Relaxed structures: P2/c ZnWO4(010) on Pmc21 AlGaN2(010) [wurtzite (10-10)]

2 cells of ZnWO4(010) on 3 of AlGaN2(010), with [001] along [001]; the film is strained by +3.7% and +1.0% in the plane and −2.1% along its normal. The learned potential PET-MAD placed the film on the substrate, for up to three pairs of terminations. DFT then relaxed up to 6 Å on each side of the interface, with the rest of the substrate held and the rest of the film rigid, and the same atoms of each slab alone.

The interface (24 Al, 24 Ga, 48 N, 64 O, 16 W and 16 Zn atoms), relaxed in r2SCAN+rVV10:
192
Lattice="0 5.0877 0 -9.4244 0 0 0 0 56" pbc="T T F"
N -6.283 1.965 6.768
N -3.141 1.965 6.768
N 0 1.965 6.768
Ga -6.283 0.17 6.981
Ga -3.142 0.17 6.981
Ga 0 0.17 6.981
Al -7.853 2.531 7.53
Al -4.711 2.531 7.53
Al -1.57 2.531 7.53
N -7.853 4.422 7.637
N -4.712 4.422 7.637
N -1.57 4.422 7.637
N -7.854 1.895 9.372
N -4.713 1.895 9.372
N -1.571 1.895 9.372
Al -7.854 0.012 9.456
Al -4.712 0.012 9.456
Al -1.571 0.012 9.456
Ga -6.283 2.53 10.3
Ga -3.142 2.53 10.3
Ga 0 2.53 10.3
N -6.283 4.499 10.281
N -3.142 4.499 10.281
N 0 4.499 10.281
Ga -6.283 0.002 12.139
Ga -3.141 0.002 12.139
Ga 0 0.002 12.139
N -6.283 1.963 12.168
N -3.141 1.963 12.168
N 0 1.963 12.168
Al -7.854 2.544 13.04
Al -4.712 2.544 13.04
Al -1.571 2.544 13.04
N -7.854 4.433 13.078
N -4.712 4.433 13.078
N -1.571 4.433 13.078
Al -7.854 0 14.843
Al -4.712 0 14.843
Al -1.571 0 14.843
N -7.854 1.889 14.805
N -4.712 1.889 14.805
N -1.571 1.889 14.805
Ga -6.283 2.546 15.744
Ga -3.141 2.546 15.744
Ga 0 2.546 15.744
N -6.283 4.507 15.715
N -3.141 4.507 15.715
N 0 4.507 15.715
Ga -6.283 0.002 17.574
Ga -3.141 0.002 17.574
Ga 0 0.002 17.574
N -6.283 1.963 17.603
N -3.141 1.963 17.603
N 0 1.963 17.603
Al -7.854 2.544 18.476
Al -4.712 2.544 18.476
Al -1.571 2.544 18.476
N -7.854 4.433 18.513
N -4.712 4.433 18.513
N -1.571 4.433 18.513
N -7.854 1.889 20.241
N -4.712 1.889 20.241
N -1.571 1.889 20.241
Al -7.854 0 20.278
Al -4.712 0 20.278
Al -1.571 0 20.278
N -6.283 4.507 21.15
N -3.141 4.507 21.15
N 0 4.507 21.15
Ga -6.283 2.546 21.179
Ga -3.141 2.546 21.179
Ga 0 2.546 21.179
N -3.125 1.947 23.019
N -6.292 1.959 23.031
N -0.006 1.96 23.041
Ga -6.291 5.083 23.01
Ga -3.124 5.076 23.011
Ga -0.018 5.083 23.029
Al -4.7 2.535 23.85
Al -1.575 2.534 23.902
Al -7.858 2.563 23.891
N -4.698 4.418 23.897
N -7.87 4.451 23.942
N -1.582 4.425 24.015
N -4.694 1.845 25.599
Al -7.827 0.026 25.749
N -7.849 1.92 25.69
N -1.576 1.855 25.683
Al -4.734 5.055 25.68
Al -1.598 5.05 25.847
Ga -6.225 2.68 26.412
Ga -3.172 2.515 26.505
Ga -0.012 2.618 26.488
N -6.269 4.53 26.49
N -9.392 4.523 26.624
N -3.226 4.409 26.669
O -3.005 1.561 28.259
O -5.437 2.613 28.267
O -0.536 2.571 28.394
O -7.76 1.207 28.458
Zn -4.135 4.633 28.479
Zn -8.915 4.628 28.571
W -6.568 1.953 29.494
W -1.814 2.027 29.522
O -5.474 0.345 29.803
O -0.848 0.373 29.822
O -7.544 3.595 29.808
O -2.802 3.657 29.831
O -2.831 1.069 31.048
O -7.505 1.024 31.109
O -5.495 2.914 31.058
O -0.794 2.957 31.079
W -6.49 4.509 31.426
W -1.811 4.549 31.451
Zn -8.85 1.999 32.264
Zn -4.181 1.977 32.261
O -5.292 0.164 32.541
O -0.592 0.206 32.536
O -7.71 3.783 32.534
O -3.014 3.804 32.548
O -7.71 1.245 33.898
O -2.998 1.245 33.898
O -5.307 2.733 33.899
O -0.595 2.733 33.899
Zn -8.865 4.532 34.209
Zn -4.153 4.532 34.209
W -6.51 1.99 35.002
W -1.798 1.99 35.002
O -5.499 0.398 35.401
O -0.787 0.398 35.401
O -7.519 3.583 35.406
O -2.807 3.583 35.406
O -7.52 1.039 36.617
O -2.807 1.039 36.617
O -5.501 2.942 36.619
O -0.789 2.942 36.619
W -6.511 4.534 37.018
W -1.798 4.534 37.018
Zn -8.866 1.988 37.812
Zn -4.154 1.988 37.812
O -5.306 0.19 38.12
O -0.594 0.19 38.12
O -7.714 3.791 38.121
O -3.002 3.791 38.121
O -7.71 1.245 39.466
O -2.998 1.245 39.466
O -5.307 2.733 39.467
O -0.595 2.733 39.467
Zn -8.865 4.532 39.777
Zn -4.153 4.532 39.777
W -6.51 1.99 40.57
W -1.798 1.99 40.57
O -5.499 0.398 40.968
O -0.787 0.398 40.968
O -7.519 3.583 40.973
O -2.807 3.583 40.973
O -7.52 1.039 42.184
O -2.807 1.039 42.184
O -5.501 2.942 42.187
O -0.789 2.942 42.187
W -6.511 4.534 42.586
W -1.798 4.534 42.586
Zn -8.866 1.988 43.379
Zn -4.154 1.988 43.379
O -5.306 0.19 43.688
O -0.594 0.19 43.688
O -7.714 3.791 43.689
O -3.002 3.791 43.689
O -7.723 1.25 45.021
O -3.011 1.25 45.021
O -5.296 2.731 45.021
O -0.584 2.731 45.021
Zn -8.864 4.534 45.363
Zn -4.152 4.534 45.363
W -6.508 1.987 46.103
W -1.795 1.987 46.103
O -5.501 0.422 46.53
O -0.788 0.422 46.53
O -7.517 3.562 46.535
O -2.804 3.562 46.535
O -7.543 0.994 47.733
O -2.83 0.994 47.733
O -5.487 2.976 47.737
O -0.774 2.976 47.737
W -6.523 4.524 48.223
W -1.811 4.524 48.223
Zn -8.881 1.968 48.688
Zn -4.168 1.968 48.688
O -5.376 0.34 49.242
O -0.664 0.34 49.242
O -7.664 3.625 49.245
O -2.952 3.625 49.245

The strained slab of P2/c ZnWO4(010) alone (64 O, 16 W and 16 Zn atoms), relaxed in r2SCAN+rVV10:
96
Lattice="0 5.0877 0 -9.4244 0 0 0 0 34.56" pbc="T T F"
O -7.736 1.024 6.818
O -3.023 1.024 6.818
O -5.454 2.802 6.818
O -0.742 2.802 6.818
Zn -8.954 4.45 7.38
Zn -4.242 4.45 7.38
W -6.596 1.913 7.848
W -1.884 1.913 7.848
O -5.564 0.36 8.332
O -0.852 0.36 8.332
O -7.622 3.467 8.333
O -2.909 3.467 8.333
O -7.601 0.944 9.533
O -2.888 0.944 9.533
O -5.579 2.891 9.533
O -0.867 2.891 9.533
W -6.588 4.46 9.96
W -1.876 4.46 9.96
Zn -8.945 1.919 10.715
Zn -4.233 1.919 10.715
O -5.381 0.118 11.046
O -0.669 0.118 11.046
O -7.797 3.718 11.047
O -3.085 3.718 11.047
O -7.789 1.175 12.384
O -3.077 1.175 12.384
O -5.387 2.663 12.386
O -0.674 2.663 12.386
Zn -8.944 4.462 12.696
Zn -4.232 4.462 12.696
W -6.589 1.919 13.489
W -1.877 1.919 13.489
O -5.579 0.328 13.887
O -0.866 0.328 13.887
O -7.598 3.513 13.892
O -2.886 3.513 13.892
O -7.599 0.969 15.103
O -2.887 0.969 15.103
O -5.58 2.872 15.105
O -0.868 2.872 15.105
W -6.59 4.464 15.505
W -1.878 4.464 15.505
Zn -8.945 1.918 16.298
Zn -4.233 1.918 16.298
O -5.385 0.12 16.606
O -0.673 0.12 16.606
O -7.793 3.721 16.607
O -3.081 3.721 16.607
O -7.789 1.175 17.952
O -3.077 1.175 17.952
O -5.387 2.663 17.953
O -0.674 2.663 17.953
Zn -8.944 4.462 18.263
Zn -4.232 4.462 18.263
W -6.589 1.919 19.056
W -1.877 1.919 19.056
O -5.579 0.328 19.454
O -0.866 0.328 19.454
O -7.598 3.513 19.46
O -2.886 3.513 19.46
O -7.599 0.969 20.67
O -2.887 0.969 20.67
O -5.58 2.872 20.673
O -0.868 2.872 20.673
W -6.59 4.464 21.072
W -1.878 4.464 21.072
Zn -8.945 1.918 21.865
Zn -4.233 1.918 21.865
O -5.385 0.12 22.174
O -0.673 0.12 22.174
O -7.793 3.721 22.175
O -3.081 3.721 22.175
O -7.802 1.179 23.507
O -3.09 1.179 23.507
O -5.375 2.661 23.507
O -0.663 2.661 23.507
Zn -8.944 4.464 23.849
Zn -4.231 4.464 23.849
W -6.587 1.917 24.59
W -1.875 1.917 24.59
O -5.58 0.352 25.016
O -0.868 0.352 25.016
O -7.596 3.492 25.021
O -2.884 3.492 25.021
O -7.622 0.924 26.219
O -2.91 0.924 26.219
O -5.566 2.906 26.223
O -0.854 2.906 26.223
W -6.603 4.454 26.709
W -1.89 4.454 26.709
Zn -8.96 1.898 27.174
Zn -4.248 1.898 27.174
O -5.455 0.269 27.728
O -0.743 0.269 27.728
O -7.743 3.555 27.732
O -3.031 3.555 27.732
